Relaxed structures: Fm-3m Ir(111) on Fm-3m ErSb(100)

15 cells of Ir(111) on 5 of ErSb(100), with [31-4] along [01-3]; the film is strained by +1.0% and −2.8% in the plane and +0.6% along its normal. The learned potential PET-MAD placed the film on the substrate, for up to three pairs of terminations. DFT then relaxed up to 6 Å on each side of the interface, with the rest of the substrate held and the rest of the film rigid, and the same atoms of each slab alone.

The interface (Er20Ir90Sb20), relaxed in r2SCAN+rVV10:
130
Lattice="4.3272 8.6544 0 -8.6544 4.3272 0 0 0 36" pbc="T T F"
Sb -0.003 0.008 6.53
Sb -4.331 4.335 6.53
Sb -0.003 4.335 6.53
Sb -4.331 8.663 6.53
Sb -0.003 8.663 6.53
Er -2.168 2.173 6.796
Er -6.495 6.5 6.796
Er -2.168 6.5 6.796
Er 2.159 6.5 6.796
Er -2.168 10.827 6.796
Er -0.001 0.006 9.707
Er -4.328 4.334 9.707
Er -0.001 4.333 9.707
Er -4.328 8.661 9.707
Er -0.001 8.661 9.707
Sb -2.166 2.171 9.792
Sb -6.493 6.498 9.792
Sb -2.166 6.498 9.792
Sb 2.162 6.498 9.792
Sb -2.166 10.825 9.792
Er -2.155 2.171 12.813
Sb -8.637 4.332 12.771
Sb -4.328 4.342 12.788
Sb -0.002 4.337 12.781
Er -6.484 6.496 12.842
Er -2.17 6.503 12.841
Er 2.158 6.498 12.81
Sb -4.325 8.653 12.783
Sb -0.017 8.666 12.778
Er -2.166 10.824 12.834
Sb -2.161 2.13 15.78
Sb 2.153 6.532 15.766
Er -8.643 4.343 15.854
Er -4.302 4.26 15.87
Er -0.006 4.318 15.864
Er -4.367 8.747 15.869
Er 0.011 8.654 15.862
Sb -2.158 10.824 15.949
Sb -6.415 6.484 16.027
Sb -2.228 6.524 16.061
Ir -6.906 3.498 18.299
Ir -2.551 4.926 18.297
Ir -7.776 6.078 18.35
Ir -6.04 8.117 18.322
Ir -1.691 9.548 18.304
Ir -1.689 2.354 18.367
Ir -4.283 2.899 18.408
Ir -5.162 5.518 18.374
Ir 1.749 6.387 18.365
Ir -0.815 6.963 18.353
Ir -3.437 7.537 18.376
Ir -4.304 10.14 18.394
Ir 0.044 4.363 18.523
Ir 3.477 8.377 18.465
Ir 0.933 9.002 18.457
Ir -4.022 4.454 20.548
Ir -0.56 1.273 20.586
Ir -3.154 1.867 20.643
Ir 1.169 3.289 20.642
Ir -1.444 3.87 20.609
Ir -6.625 5.016 20.56
Ir 0.302 5.915 20.614
Ir -2.293 6.465 20.613
Ir -4.885 7.053 20.585
Ir -0.567 8.487 20.563
Ir -3.16 9.068 20.57
Ir -5.754 9.626 20.554
Ir -1.428 11.075 20.595
Ir -4.018 11.673 20.625
Ir 2.024 7.902 20.651
Ir -0.3 2.805 22.817
Ir -2.901 3.396 22.832
Ir -5.494 3.963 22.796
Ir -8.083 4.541 22.819
Ir 1.437 4.829 22.818
Ir -1.165 5.404 22.833
Ir -3.766 5.98 22.8
Ir -6.352 6.552 22.826
Ir 3.166 6.838 22.822
Ir 0.56 7.427 22.836
Ir -2.034 8.006 22.803
Ir -4.626 8.575 22.811
Ir 2.301 9.443 22.837
Ir -0.302 10.017 22.817
Ir -2.896 10.593 22.818
Ir 0.843 1.748 25.047
Ir -1.753 2.325 25.047
Ir -4.349 2.902 25.047
Ir -6.946 3.479 25.047
Ir -0.022 4.344 25.047
Ir -2.618 4.921 25.047
Ir -5.215 5.498 25.047
Ir 1.709 6.363 25.047
Ir -0.888 6.94 25.047
Ir -3.484 7.517 25.047
Ir -6.08 8.094 25.047
Ir 3.44 8.383 25.047
Ir 0.843 8.96 25.047
Ir -1.753 9.537 25.047
Ir -4.349 10.114 25.047
Ir -0.613 1.26 27.255
Ir -3.209 1.837 27.255
Ir 1.118 3.279 27.255
Ir -1.478 3.856 27.255
Ir -4.075 4.433 27.255
Ir -6.671 5.01 27.255
Ir 0.252 5.875 27.255
Ir -2.344 6.452 27.255
Ir -4.94 7.029 27.255
Ir 1.983 7.895 27.255
Ir -0.613 8.472 27.255
Ir -3.209 9.049 27.255
Ir -5.806 9.626 27.255
Ir -1.478 11.068 27.255
Ir -4.075 11.645 27.255
Ir -0.34 2.791 29.431
Ir -2.936 3.368 29.431
Ir -5.533 3.945 29.431
Ir -8.129 4.522 29.431
Ir 1.391 4.811 29.431
Ir -1.206 5.388 29.431
Ir -3.802 5.965 29.431
Ir -6.398 6.542 29.431
Ir 3.122 6.83 29.431
Ir 0.525 7.407 29.431
Ir -2.071 7.984 29.431
Ir -4.667 8.561 29.431
Ir 2.256 9.426 29.431
Ir -0.34 10.003 29.431
Ir -2.936 10.58 29.431

The strained slab of Fm-3m Ir(111) alone (Ir90), relaxed in r2SCAN+rVV10:
90
Lattice="4.3272 8.6544 0 -8.6544 4.3272 0 0 0 25.6" pbc="T T F"
Ir -1.695 2.343 7.296
Ir -4.291 2.92 7.296
Ir -6.888 3.497 7.296
Ir 0.036 4.363 7.296
Ir -2.56 4.939 7.296
Ir -5.157 5.516 7.296
Ir -7.753 6.093 7.296
Ir 1.767 6.381 7.296
Ir -0.829 6.958 7.296
Ir -3.426 7.536 7.296
Ir -6.022 8.113 7.295
Ir 3.498 8.401 7.296
Ir 0.901 8.978 7.296
Ir -1.695 9.555 7.296
Ir -4.291 10.132 7.296
Ir -0.561 1.278 9.475
Ir -3.158 1.855 9.475
Ir 1.169 3.297 9.475
Ir -1.427 3.874 9.475
Ir -4.023 4.451 9.475
Ir -6.62 5.028 9.475
Ir 0.304 5.894 9.475
Ir -2.292 6.47 9.475
Ir -4.889 7.047 9.475
Ir 2.035 7.913 9.475
Ir -0.562 8.49 9.475
Ir -3.158 9.067 9.475
Ir -5.754 9.644 9.475
Ir -1.427 11.086 9.475
Ir -4.023 11.663 9.475
Ir -0.293 2.81 11.694
Ir -2.89 3.387 11.694
Ir -5.486 3.964 11.694
Ir -8.082 4.541 11.694
Ir 1.438 4.83 11.694
Ir -1.159 5.407 11.694
Ir -3.755 5.984 11.694
Ir -6.351 6.56 11.694
Ir 3.168 6.849 11.694
Ir 0.572 7.426 11.694
Ir -2.024 8.003 11.694
Ir -4.621 8.58 11.694
Ir 2.303 9.445 11.694
Ir -0.293 10.022 11.694
Ir -2.89 10.599 11.694
Ir 0.849 1.75 13.921
Ir -1.747 2.327 13.921
Ir -4.344 2.904 13.921
Ir -6.94 3.481 13.921
Ir -0.016 4.346 13.921
Ir -2.613 4.923 13.921
Ir -5.209 5.5 13.921
Ir 1.714 6.365 13.921
Ir -0.882 6.942 13.921
Ir -3.478 7.52 13.921
Ir -6.075 8.096 13.921
Ir 3.445 8.385 13.921
Ir 0.849 8.962 13.921
Ir -1.747 9.539 13.921
Ir -4.344 10.116 13.921
Ir -0.607 1.262 16.129
Ir -3.204 1.839 16.129
Ir 1.123 3.281 16.129
Ir -1.473 3.858 16.129
Ir -4.069 4.435 16.129
Ir -6.665 5.012 16.129
Ir 0.258 5.877 16.129
Ir -2.338 6.454 16.129
Ir -4.935 7.031 16.129
Ir 1.989 7.897 16.129
Ir -0.607 8.474 16.129
Ir -3.204 9.051 16.129
Ir -5.8 9.628 16.129
Ir -1.473 11.07 16.129
Ir -4.069 11.647 16.129
Ir -0.334 2.794 18.304
Ir -2.931 3.371 18.304
Ir -5.527 3.948 18.304
Ir -8.123 4.525 18.304
Ir 1.397 4.813 18.304
Ir -1.2 5.39 18.304
Ir -3.796 5.967 18.304
Ir -6.393 6.544 18.304
Ir 3.127 6.832 18.304
Ir 0.531 7.409 18.304
Ir -2.065 7.986 18.304
Ir -4.662 8.563 18.304
Ir 2.262 9.429 18.304
Ir -0.334 10.006 18.304
Ir -2.931 10.583 18.304
